Relaxed surfaces of Cd8InAl7Sb8Te8 (P1)

Miller indices refer to the conventional cell with roughly a = 10.0 Å, b = 10.0 Å, c = 11.7 Å, alpha = 114.8°, beta = 75.4°, gamma = 108.2°. A slab's termination, or an adsorbate's site, needn't be the most stable one. Unless it was free, the lattice is the bulk crystal's, which may come from another functional.

A (13-4) slab (35 Al, 40 Cd, 5 In, 40 Sb and 40 Te atoms), relaxed in r2SCAN with the first 32 atoms held:
160
Lattice="15.5322 0 0 2.5946 29.7605 0 0 0 23.5679" pbc="T T F"
Sb 5.248 12.146 11.673
Cd 7.779 0.039 11.814
Te 12.938 1.063 11.787
Te 5.178 1.164 11.778
Al 5.172 3.828 11.783
In 12.945 3.911 11.785
Sb 2.589 4.635 11.773
Sb 10.222 4.695 11.785
Cd 2.589 7.42 11.774
Cd 10.322 7.479 11.779
Te 7.738 8.625 11.781
Te 15.534 8.603 11.789
Al 7.795 11.282 11.762
Al 15.497 11.263 11.778
Sb 12.925 12.085 11.792
Cd 5.193 14.929 11.763
Cd 12.941 14.876 11.781
Te 10.357 16.049 11.786
Te 2.591 16.053 11.784
Al 2.592 18.716 11.804
Al 10.357 18.711 11.768
Sb 7.778 19.506 11.811
Sb 15.552 19.538 11.77
Cd 7.772 22.291 11.799
Cd 15.539 22.329 11.786
Te 5.201 23.502 11.808
Te 12.958 23.506 11.759
Al 5.157 26.159 11.806
Al 12.988 26.164 11.796
Sb 2.579 26.949 11.777
Cd 2.598 29.736 11.782
Sb 10.436 27.017 11.895
Te 5.095 1.187 7.041
Te 12.849 1.176 7.047
Te 7.7 8.598 7.047
Te 15.481 8.657 7.018
Te 2.501 15.897 6.97
Te 5.085 23.494 7.046
Te 12.831 23.524 7.031
Sb 10.299 26.891 6.957
Sb 2.45 4.494 7.117
Sb 5.048 11.878 7.117
Te 10.29 16.046 7.052
Sb 7.604 19.327 7.134
Sb 15.19 19.398 7.092
Sb 2.38 26.791 7.126
Sb 10.204 4.477 7.16
Sb 12.814 11.934 7.154
Cd 4.847 14.554 7.749
Cd 10.062 29.538 7.71
Cd 2.249 7.171 7.77
Cd 10.02 7.153 7.793
Cd 12.619 14.609 7.805
Cd 7.404 22.005 7.762
Cd 15.137 22.066 7.782
Cd 17.762 29.469 7.778
Al 4.779 3.614 7.93
Al 12.557 3.605 7.933
Al 7.383 11.018 7.95
In 2.176 18.528 7.883
Al 9.955 18.471 7.934
Al 4.719 25.918 7.93
Al 12.568 25.964 7.892
Al 15.158 11.064 7.951
Cd 11.684 0.049 9.404
Cd 3.891 0.104 9.399
Cd 6.509 7.498 9.403
Cd 14.298 7.559 9.377
Cd 1.363 14.927 9.388
Cd 9.097 14.938 9.411
Cd 3.948 22.409 9.435
Cd 11.689 22.372 9.394
Te 1.275 1.174 9.527
Al 1.39 3.838 9.478
Al 9.092 3.832 9.497
Sb 14.374 4.75 9.464
Te 3.897 8.598 9.544
Te 11.669 8.607 9.539
Al 3.952 11.266 9.473
Al 11.727 11.279 9.502
Te 6.482 16.042 9.5
Al 6.574 18.709 9.517
Al 14.278 18.718 9.513
Te 9.064 23.387 9.528
Te 16.839 23.464 9.526
Al 16.88 26.138 9.501
In 9.157 26.243 9.47
Te 9.072 1.163 9.55
Sb 6.519 4.687 9.597
Sb 1.371 12.12 9.626
Sb 9.148 12.124 9.578
Te 14.28 16.046 9.555
Sb 11.703 19.561 9.588
Sb 14.302 27.003 9.594
Sb 6.418 27.058 9.593
Sb 4.02 19.606 9.685
Sb 11.777 19.615 13.883
Te 1.313 1.156 14.013
Sb 6.523 4.668 13.977
Te 11.67 8.596 14.019
Sb 9.126 12.124 13.951
Sb 1.244 12.173 13.977
Te 6.502 16.047 14.027
Te 14.21 16.049 14.046
Al 14.328 18.717 14.043
Sb 3.931 19.581 13.983
Te 9.077 23.475 14.038
Te 16.837 23.486 14.034
Sb 6.552 27.017 13.965
Sb 14.319 26.99 13.996
Te 9.087 1.171 14.061
Al 1.406 3.822 14.074
Al 9.101 3.837 14.085
Sb 14.386 4.738 14.101
Te 3.887 8.498 14.051
Al 11.705 11.265 14.066
In 3.983 11.354 14.1
Al 6.502 18.719 14.071
Cd 11.713 22.415 14.134
Al 9.131 26.147 14.098
Al 16.9 26.158 14.066
Cd 11.688 0.038 14.171
Cd 3.929 0.066 14.159
Cd 6.513 7.479 14.165
Cd 14.301 7.546 14.198
Cd 9.125 14.933 14.181
Cd 16.828 14.979 14.158
Cd 3.918 22.395 14.166
Al 4.784 3.583 15.643
Al 12.563 3.614 15.639
Al 2.189 18.478 15.631
Al 12.548 25.904 15.63
Al 4.78 25.955 15.612
Al 15.096 11.029 15.653
Al 7.413 11.072 15.668
In 9.94 18.535 15.692
Cd 2.239 7.106 15.824
Cd 10.012 7.171 15.781
Cd 12.596 14.558 15.811
Cd 15.19 22.031 15.781
Cd 7.376 22.078 15.782
Cd 10.024 29.464 15.792
Cd 17.776 29.499 15.775
Cd 4.901 14.64 15.855
Sb 10.214 4.496 16.418
Sb 12.749 11.879 16.444
Sb 15.374 19.352 16.416
Sb 2.442 26.825 16.417
Te 5.104 1.154 16.527
Te 12.862 1.183 16.52
Sb 2.441 4.428 16.46
Te 7.691 8.622 16.513
Te 2.519 16.053 16.513
Sb 7.424 19.412 16.483
Te 5.069 23.538 16.526
Te 12.863 23.48 16.526
Sb 10.213 26.789 16.454
Te 15.476 8.623 16.567
Sb 5.14 11.992 16.61
Te 10.255 15.904 16.604

A (13-4) slab (35 Al, 40 Cd, 5 In, 40 Sb and 40 Te atoms), relaxed in r2SCAN with the first 64 atoms held:
160
Lattice="15.5322 0 0 2.5946 29.7605 0 0 0 25.501" pbc="T T F"
Sb 14.308 4.704 11.587
Cd 3.849 0.037 11.694
Te 1.265 1.183 11.695
Te 9.061 1.161 11.704
Al 1.322 3.84 11.676
Al 9.024 3.821 11.692
Sb 6.452 4.643 11.706
Cd 6.468 7.434 11.695
Cd 14.252 7.487 11.677
Te 3.884 8.607 11.701
Te 11.65 8.611 11.699
Al 3.884 11.269 11.682
Al 11.651 11.274 11.718
Sb 1.305 12.064 11.725
Sb 9.079 12.096 11.684
Cd 1.299 14.85 11.713
Cd 9.066 14.887 11.701
Te 6.485 16.064 11.673
Te 14.26 16.06 11.722
Al 6.515 18.722 11.71
Al 14.216 18.717 11.72
Sb 11.639 19.507 11.692
Cd 11.657 22.294 11.696
Cd 3.9 22.358 11.728
Te 9.06 23.382 11.701
Te 16.832 23.483 11.692
Al 16.825 26.147 11.698
In 9.066 26.23 11.7
Sb 6.343 27.013 11.699
Sb 14.243 26.954 11.687
Cd 14.243 29.739 11.688
Sb 3.963 19.575 11.809
Sb 5.248 12.146 13.828
Te 12.938 1.063 13.943
Te 5.178 1.164 13.933
Al 5.172 3.828 13.939
In 12.945 3.911 13.941
Sb 2.589 4.635 13.928
Sb 10.222 4.695 13.941
Cd 2.589 7.42 13.929
Cd 10.322 7.479 13.935
Te 7.738 8.625 13.936
Te 15.534 8.603 13.945
Al 7.795 11.282 13.918
Al 15.497 11.263 13.933
Sb 12.925 12.085 13.947
Cd 5.193 14.929 13.918
Cd 12.941 14.876 13.936
Te 10.357 16.049 13.942
Te 2.591 16.053 13.94
Al 10.357 18.711 13.923
Sb 15.552 19.538 13.925
Cd 15.539 22.329 13.942
Te 12.958 23.506 13.914
Sb 2.579 26.949 13.933
Cd 2.598 29.736 13.938
Cd 7.779 0.039 13.97
Al 2.592 18.716 13.959
Sb 7.778 19.506 13.966
Cd 7.772 22.291 13.954
Te 5.201 23.502 13.963
Al 5.157 26.159 13.961
Al 12.988 26.164 13.951
Sb 10.436 27.017 14.051
Te 9.002 1.224 6.933
Te 11.558 8.452 6.888
Te 1.229 1.152 6.971
Sb 14.106 4.44 7.025
Te 3.797 8.608 6.955
Sb 8.715 11.946 7.004
Te 6.293 15.99 6.961
Te 14.155 16.073 6.992
Te 8.941 23.47 6.998
Te 16.624 23.497 6.992
Sb 14.119 26.827 7.042
Sb 6.332 4.499 7.067
Sb 1.129 11.945 7.062
Sb 11.489 19.332 7.056
Sb 6.317 26.781 7.096
Cd 13.908 7.119 7.665
Cd 6.127 7.18 7.71
Cd 8.652 14.615 7.705
Cd 11.261 21.996 7.706
Cd 6.138 29.455 7.73
Cd 13.894 29.501 7.694
In 11.233 11.088 7.808
Cd 16.501 14.623 7.763
Al 0.902 3.576 7.872
Al 8.675 3.631 7.872
Al 3.457 11.032 7.854
Al 8.667 25.897 7.868
Al 16.403 25.897 7.929
Al 13.826 18.494 7.955
Cd 3.036 21.75 8.102
Al 5.862 18.143 8.327
In 3.35 19.104 9.057
Cd 0.033 0.059 9.318
Cd 7.821 0.115 9.285
Cd 2.623 7.508 9.322
Cd 10.413 7.494 9.304
Cd 5.048 14.898 9.333
Cd 13.011 14.979 9.348
Cd 7.731 22.337 9.346
Al 5.25 3.845 9.418
Al 13.016 3.833 9.384
Te 15.54 8.607 9.416
Al 7.802 11.286 9.43
Al 15.634 11.281 9.428
Te 10.357 16.017 9.436
Al 10.414 18.698 9.411
Cd 15.431 22.27 9.355
Te 5.105 23.411 9.373
Te 12.893 23.497 9.445
Al 5.231 26.07 9.428
Al 13.045 26.149 9.386
Sb 10.496 27.066 9.384
Te 5.195 1.17 9.459
Te 12.955 1.163 9.462
Sb 2.67 4.688 9.5
Sb 10.428 4.681 9.547
Te 7.793 8.605 9.463
Sb 5.215 12.104 9.508
Te 2.552 16.153 9.453
Sb 7.822 19.522 9.498
Sb 15.67 19.49 9.548
Sb 13.076 12.169 9.61
Sb 2.67 27.006 9.572
Al 13.771 18.456 15.534
Al 8.534 3.524 15.585
Al 0.807 3.643 15.59
In 3.389 11.041 15.601
Al 11.151 10.987 15.557
Al 6.003 18.39 15.557
Cd 11.314 22.029 15.643
Al 8.623 25.803 15.574
Cd 6.098 7.124 15.672
Cd 13.882 7.212 15.738
Cd 8.688 14.589 15.661
Cd 16.405 14.639 15.652
Cd 3.566 21.975 15.684
Cd 6.013 29.605 15.666
Cd 13.906 29.437 15.75
Al 16.436 25.672 16.149
Sb 6.206 4.442 16.329
Sb 8.823 11.91 16.308
Sb 3.679 19.305 16.34
Sb 11.436 19.36 16.296
Sb 14.016 26.741 16.349
Sb 6.246 26.902 16.281
Te 8.932 1.098 16.408
Te 1.065 1.174 16.38
Te 3.706 8.389 16.413
Te 11.471 8.547 16.375
Sb 16.419 11.968 16.352
Te 6.319 15.956 16.383
Te 14.05 16.02 16.371
Te 8.92 23.399 16.405
Sb 14.067 4.561 16.481
Te 16.614 23.12 16.453
Sb 2.981 27.151 16.764

A (13-4) slab (35 Al, 40 Cd, 5 In, 40 Sb and 40 Te atoms), relaxed in r2SCAN with the first 64 atoms held:
160
Lattice="15.5322 0 0 2.5946 29.7605 0 0 0 25.501" pbc="T T F"
Sb 14.308 4.704 11.587
Cd 3.849 0.037 11.694
Te 1.265 1.183 11.695
Te 9.061 1.161 11.704
Al 1.322 3.84 11.676
Al 9.024 3.821 11.692
Sb 6.452 4.643 11.706
Cd 6.468 7.434 11.695
Cd 14.252 7.487 11.677
Te 3.884 8.607 11.701
Te 11.65 8.611 11.699
Al 3.884 11.269 11.682
Al 11.651 11.274 11.718
Sb 1.305 12.064 11.725
Sb 9.079 12.096 11.684
Cd 1.299 14.85 11.713
Cd 9.066 14.887 11.701
Te 6.485 16.064 11.673
Te 14.26 16.06 11.722
Al 6.515 18.722 11.71
Al 14.216 18.717 11.72
Sb 11.639 19.507 11.692
Cd 11.657 22.294 11.696
Cd 3.9 22.358 11.728
Te 9.06 23.382 11.701
Te 16.832 23.483 11.692
Al 16.825 26.147 11.698
In 9.066 26.23 11.7
Sb 6.343 27.013 11.699
Sb 14.243 26.954 11.687
Cd 14.243 29.739 11.688
Sb 3.963 19.575 11.809
Sb 5.248 12.146 13.828
Te 12.938 1.063 13.943
Te 5.178 1.164 13.933
Al 5.172 3.828 13.939
In 12.945 3.911 13.941
Sb 2.589 4.635 13.928
Sb 10.222 4.695 13.941
Cd 2.589 7.42 13.929
Cd 10.322 7.479 13.935
Te 7.738 8.625 13.936
Te 15.534 8.603 13.945
Al 7.795 11.282 13.918
Al 15.497 11.263 13.933
Sb 12.925 12.085 13.947
Cd 5.193 14.929 13.918
Cd 12.941 14.876 13.936
Te 10.357 16.049 13.942
Te 2.591 16.053 13.94
Al 10.357 18.711 13.923
Sb 15.552 19.538 13.925
Cd 15.539 22.329 13.942
Te 12.958 23.506 13.914
Sb 2.579 26.949 13.933
Cd 2.598 29.736 13.938
Cd 7.779 0.039 13.97
Al 2.592 18.716 13.959
Sb 7.778 19.506 13.966
Cd 7.772 22.291 13.954
Te 5.201 23.502 13.963
Al 5.157 26.159 13.961
Al 12.988 26.164 13.951
Sb 10.436 27.017 14.051
Te 9.003 1.222 6.933
Te 11.554 8.457 6.888
Te 1.227 1.152 6.97
Sb 14.106 4.442 7.024
Te 3.797 8.607 6.955
Sb 8.709 11.955 7.003
Te 6.275 16.01 6.967
Te 14.151 16.068 6.986
Te 8.938 23.472 6.993
Te 16.625 23.492 6.991
Sb 14.122 26.823 7.041
Sb 6.333 4.498 7.067
Sb 1.128 11.942 7.061
Sb 11.487 19.335 7.055
Sb 6.317 26.782 7.092
Cd 13.904 7.12 7.663
Cd 6.129 7.178 7.71
Cd 8.637 14.623 7.706
Cd 11.257 22.002 7.699
Cd 6.137 29.457 7.728
Cd 13.897 29.5 7.691
In 11.23 11.093 7.805
Cd 16.494 14.619 7.754
Al 0.902 3.577 7.87
Al 8.677 3.629 7.871
Al 3.458 11.03 7.851
Al 13.827 18.491 7.936
Al 8.668 25.902 7.865
Al 16.407 25.899 7.93
Cd 3.042 21.763 8.113
Al 5.842 18.164 8.33
In 3.291 19.091 9.078
Cd 0.033 0.061 9.321
Cd 7.822 0.116 9.287
Cd 2.622 7.507 9.324
Cd 10.412 7.494 9.304
Cd 5.052 14.898 9.341
Cd 13.007 14.98 9.35
Cd 7.737 22.346 9.347
Al 5.251 3.844 9.418
Al 13.016 3.834 9.383
Te 15.539 8.607 9.414
Al 7.802 11.287 9.43
Al 15.632 11.281 9.429
Te 10.352 16.02 9.433
Te 2.549 16.148 9.446
Al 10.409 18.699 9.41
Cd 15.433 22.29 9.36
Te 5.108 23.41 9.374
Te 12.889 23.497 9.442
Al 5.231 26.077 9.426
Al 13.046 26.151 9.388
Sb 10.496 27.067 9.382
Te 5.194 1.17 9.457
Te 12.954 1.163 9.461
Sb 2.67 4.688 9.498
Sb 10.428 4.682 9.546
Te 7.793 8.608 9.462
Sb 5.213 12.104 9.506
Sb 7.813 19.529 9.497
Sb 15.66 19.505 9.535
Sb 13.074 12.171 9.608
Sb 2.671 27.006 9.571
Al 13.768 18.456 15.533
Al 8.533 3.524 15.585
Al 0.814 3.632 15.591
In 3.389 11.041 15.602
Al 11.152 10.986 15.558
Al 6.001 18.393 15.558
Cd 11.307 22.035 15.645
Al 8.617 25.82 15.568
Cd 6.099 7.123 15.673
Cd 13.885 7.206 15.74
Cd 8.687 14.59 15.662
Cd 16.404 14.638 15.653
Cd 3.556 21.989 15.688
Cd 13.906 29.433 15.75
Cd 6.027 29.575 15.668
Al 16.371 25.676 16.172
Sb 6.205 4.442 16.33
Sb 8.823 11.911 16.307
Sb 3.677 19.314 16.337
Sb 11.435 19.364 16.293
Sb 6.25 26.877 16.289
Te 8.933 1.101 16.408
Te 1.079 1.166 16.375
Te 3.706 8.39 16.413
Te 11.474 8.546 16.374
Sb 16.419 11.968 16.352
Te 6.318 15.958 16.383
Te 14.05 16.02 16.37
Te 8.92 23.407 16.395
Sb 13.956 26.738 16.362
Sb 14.072 4.555 16.48
Te 16.596 23.119 16.458
Sb 2.896 27.158 16.766

A (-411) slab (35 Al, 40 Cd, 5 In, 40 Sb and 40 Te atoms), relaxed in r2SCAN with the first 32 atoms held:
160
Lattice="18.5273 0 0 -7.5084 24.6732 0 0 0 23.6929" pbc="T T F"
Cd 7.658 1.572 11.732
Sb -0.495 2.75 11.723
Cd 4.426 4.676 11.741
Sb 14.756 5.807 11.744
Cd 1.173 7.751 11.726
Sb 11.515 8.928 11.741
Sb 8.28 11.993 11.73
Cd 3.42 23.164 11.728
Sb -4.771 24.472 11.746
Al 0.065 0.116 11.848
Al 15.376 3.181 11.83
Al 12.097 6.292 11.817
Al 8.85 9.35 11.833
Cd -2.088 10.841 11.798
Cd 13.193 13.926 11.757
Cd 9.978 17.022 11.78
Sb 1.789 18.157 11.751
Al -0.878 18.583 11.844
Cd 6.689 20.141 11.767
Sb -1.346 21.231 11.757
Te 10.453 1.263 11.856
Te 3.988 7.473 11.943
Te 0.729 10.553 11.94
Al 5.608 12.398 11.866
Te -2.515 13.64 11.935
Sb 4.974 15.015 11.864
Al 2.329 15.513 11.852
Te 12.787 16.727 11.946
Te 9.501 19.811 11.945
In -4.133 21.715 11.904
Te 6.245 22.927 11.945
Te 7.237 4.373 11.97
Sb -2.68 13.675 6.948
Sb 10.348 1.154 6.972
Sb 7.136 4.233 7.021
Sb 3.909 7.314 7.012
Sb 0.8 10.39 6.957
Te 5.262 15.331 7.003
Sb 12.616 16.608 6.963
Sb 9.332 19.675 6.98
Sb 6.127 22.808 6.981
Te -0.199 3.048 7.175
Te 15.078 6.141 7.185
Te 11.833 9.222 7.183
Te 8.569 12.304 7.185
Te 2.056 18.44 7.189
Te -1.201 21.558 7.176
Te -4.464 24.64 7.169
Al 7.925 1.829 7.847
Al 4.709 4.926 7.848
Al 1.477 7.983 7.841
In -1.806 11.117 7.752
Al 13.406 14.228 7.829
Al 10.195 17.295 7.812
Al 6.915 20.407 7.811
Al 3.683 23.448 7.822
Cd 0.432 0.462 7.926
Cd 15.716 3.553 7.925
Cd 12.46 6.633 7.926
Cd 9.214 9.719 7.922
Cd 5.93 12.81 7.876
Cd 2.702 15.83 7.88
Cd -0.555 18.974 7.918
Cd -3.83 22.043 7.892
Cd 11.379 2.241 9.321
Cd -4.885 17.654 9.335
Cd 10.361 20.747 9.338
Cd 8.127 5.313 9.393
Cd 4.899 8.421 9.369
Cd 1.666 11.49 9.371
Cd -1.634 14.612 9.358
Cd 7.14 23.851 9.359
Sb 6.5 0.363 9.532
Al 3.871 0.865 9.546
Sb 3.277 3.473 9.529
Sb 0.019 6.54 9.518
Sb 12.07 12.702 9.54
Sb 8.917 15.774 9.549
Sb 5.497 19.007 9.542
Sb 2.277 21.967 9.509
Al 0.635 3.93 9.561
Al 15.896 6.989 9.589
Sb 15.277 9.587 9.625
Al 12.655 10.085 9.58
Al 9.429 13.151 9.568
In 6.148 16.268 9.597
Al 2.853 19.356 9.568
Te -5.317 20.48 9.569
Al -0.354 22.437 9.556
Te 14.25 2.026 9.67
Te 11 5.096 9.668
Te 7.765 8.177 9.668
Te 4.53 11.274 9.677
Te 1.243 14.346 9.673
Te -2.012 17.458 9.679
Te 10.004 23.602 9.679
Sb 14.396 1.981 13.995
Sb 10.974 5.224 13.983
Sb 7.743 8.188 13.964
Sb 4.464 11.232 13.985
Sb 1.206 14.36 13.972
Sb -2.015 17.435 13.976
Sb 10.024 23.576 13.983
Al 8.32 5.564 14.112
Te 0.082 6.615 14.114
Al 5.099 8.616 14.106
Al 1.811 11.744 14.089
Al -1.444 14.808 14.102
Al -4.671 17.847 14.134
Sb -5.321 20.448 14.113
Al 10.572 20.945 14.131
Al 7.376 24.021 14.114
Te 6.631 0.47 14.18
Cd 3.749 0.748 14.225
In 11.623 2.481 14.197
Te 3.386 3.608 14.201
Cd 0.479 3.777 14.193
Cd 15.752 6.841 14.2
Te 15.397 9.732 14.235
Cd 12.51 9.952 14.204
Te 12.125 12.819 14.178
Cd 9.238 13.021 14.199
Te 8.88 15.898 14.19
Te 5.634 18.979 14.182
Cd 2.75 19.186 14.218
Te 2.413 22.059 14.181
Cd -0.461 22.285 14.241
Cd 5.998 16.112 14.278
Al 8.132 1.993 15.647
Al 4.947 5.107 15.626
Al -1.685 11.375 15.622
Al 13.592 14.401 15.611
Al 10.363 17.478 15.615
Al 7.112 20.551 15.62
In 1.657 8.265 15.734
Al 3.874 23.607 15.66
Cd 0.36 0.359 15.909
Cd 15.681 3.472 15.938
Cd 12.376 6.597 15.932
Cd 9.106 9.623 15.901
Cd 5.825 12.686 15.909
Cd 2.587 15.771 15.913
Cd -0.645 18.86 15.913
Cd -3.906 21.943 15.962
Sb 7.402 4.449 16.379
Sb 4.287 7.547 16.435
Sb 0.795 10.856 16.416
Sb -2.466 13.794 16.37
Sb 12.824 16.815 16.388
Sb 9.567 19.899 16.391
Sb 6.361 22.988 16.376
Sb 10.529 1.291 16.543
Te 8.421 12.175 16.745
Te -0.261 2.922 16.765
Te 14.953 6.014 16.766
Te 11.696 9.146 16.771
Te 5.159 15.229 16.803
Te 1.94 18.333 16.763
Te -1.307 21.416 16.768
Te -4.556 24.517 16.757

A (110) slab (14 Al, 16 Cd, 2 In, 16 Sb and 16 Te atoms), relaxed in r2SCAN with the first 24 atoms held:
64
Lattice="11.8619 0 0 -5.0901 14.913 0 0 0 25.5303" pbc="T T F"
Al 8.471 4.461 10.835
In 5.929 12 10.837
Te 8.481 1.803 11.011
Te 5.925 9.159 11.02
Cd 5.934 0.682 11.583
Cd 3.38 8.102 11.593
Sb 3.376 5.323 11.788
Sb 0.867 12.81 11.765
Al 0.83 4.551 12.273
Al -1.661 12.029 12.31
Te 0.847 1.899 12.483
Te -1.711 9.376 12.454
Cd 7.63 8.203 13.047
Cd 10.157 0.812 13.071
Sb 7.623 5.421 13.213
Sb 5.048 12.955 13.354
Al 5.098 4.658 13.757
Al 2.526 12.12 13.781
Te 5.085 2.002 13.944
Te 2.542 9.462 13.943
Cd 2.553 0.848 14.502
Cd -0.018 8.361 14.477
Sb -0.086 5.578 14.588
Sb -2.534 12.982 14.685
Sb 0.23 12.233 7.145
Sb 2.779 4.779 7.215
Te 0.082 1.558 7.808
Te -2.466 9.008 7.8
Cd 2.284 7.266 8.031
Cd -0.261 14.708 8.009
Al 0.598 3.998 8.485
Al -1.915 11.446 8.453
Sb 4.342 12.486 8.517
Sb 6.975 4.95 8.652
Cd 9.714 0.251 9.016
Cd 7.234 7.641 9.067
Al 1.848 12.054 9.347
Al 4.434 4.594 9.393
Te 4.245 1.865 9.627
Te 1.676 9.323 9.652
Cd 1.667 0.686 10.02
Cd -0.9 8.1 10.017
Sb -0.845 5.28 10.298
Sb -3.249 12.794 10.295
Al 9.259 4.759 15.279
Al 6.755 12.216 15.334
Te 9.241 2.088 15.422
Te 6.708 9.545 15.375
In 1.955 4.433 16.144
Sb 4.426 5.756 16.126
Al -0.597 11.871 16.102
Sb 1.719 13.153 16.146
Cd 6.636 1.107 16.244
Cd 4.116 8.6 16.239
Cd 11.164 0.67 16.887
Cd 8.642 8.185 16.861
Te 1.844 1.874 17.114
Te -0.71 9.511 17.057
Al 6.366 4.533 17.543
Al 3.718 11.95 17.528
Sb 8.76 5.59 17.755
Sb 6.119 12.99 17.795
Te 5.863 2.315 18.603
Te 3.283 9.726 18.61

A (1-11) slab (14 Al, 16 Cd, 2 In, 16 Sb and 16 Te atoms), relaxed in r2SCAN with the first 28 atoms held:
64
Lattice="11.8608 0 0 4.2326 11.1606 0 0 0 29.4971" pbc="T T F"
Sb 5.068 6.251 11.396
Cd 8.464 2.178 11.59
Te 11.019 1.051 12.077
Al 6.776 8.216 12.094
Sb 9.318 7.347 12.415
Cd 12.7 3.305 12.506
Te 3.389 2.209 12.979
Al 11.027 9.327 13.083
Sb 13.547 8.417 13.355
Cd 5.085 4.4 13.479
Al 15.22 10.422 14.045
Te 7.614 3.243 14.069
Sb 5.844 9.418 14.317
Cd 9.324 5.47 14.48
Te 11.864 4.329 15.017
In 3.394 0.314 15.105
Cd 13.551 6.57 15.448
Sb 10.301 10.575 15.354
Al 7.663 1.47 16.048
Te 4.217 5.399 15.995
Sb 10.196 0.558 16.282
Cd 5.907 7.62 16.444
Al 11.852 2.563 17.009
Te 8.47 6.525 16.975
Sb 2.507 1.7 17.411
Cd 10.2 8.723 17.431
Al 4.241 3.668 18.012
Te 12.742 7.603 17.962
Te 5.727 6.54 6.891
Sb 12.222 1.679 7.366
Te 10.215 7.512 7.93
Sb 4.309 2.892 8.198
In 10.068 2.999 8.237
Cd 7.489 8.112 8.173
Al 1.83 3.443 8.75
Te 14.519 8.712 8.871
Al 5.594 5.083 8.989
Cd 11.867 9.312 9.229
Cd 16.003 11.025 9.561
Sb 8.204 4.261 9.745
Te 6.792 10.009 10.119
Al 10.15 6.108 10.174
Cd 4.166 1.242 10.417
Sb 12.698 5.219 10.477
Al 14.448 7.245 11.08
Te 10.94 11.135 11.097
Sb 6.78 2.737 18.26
Cd 14.247 9.979 18.533
Te 5.077 8.826 18.931
Al 8.498 4.708 18.974
Sb 11.055 3.856 19.193
Cd 6.773 11.077 19.602
Cd 7.167 0.598 19.983
Te 9.325 9.801 19.994
Sb 3.369 5.158 20.081
Al 12.561 5.96 20.054
Al 5.558 6.668 20.276
Cd 11.17 1.683 20.903
Al 9.786 7.456 21.236
Te 13.627 10.747 21.195
Sb 7.742 5.741 21.343
Cd 2.815 3.025 21.603
Te 1.663 0.716 22.218
Sb 11.994 6.936 22.357
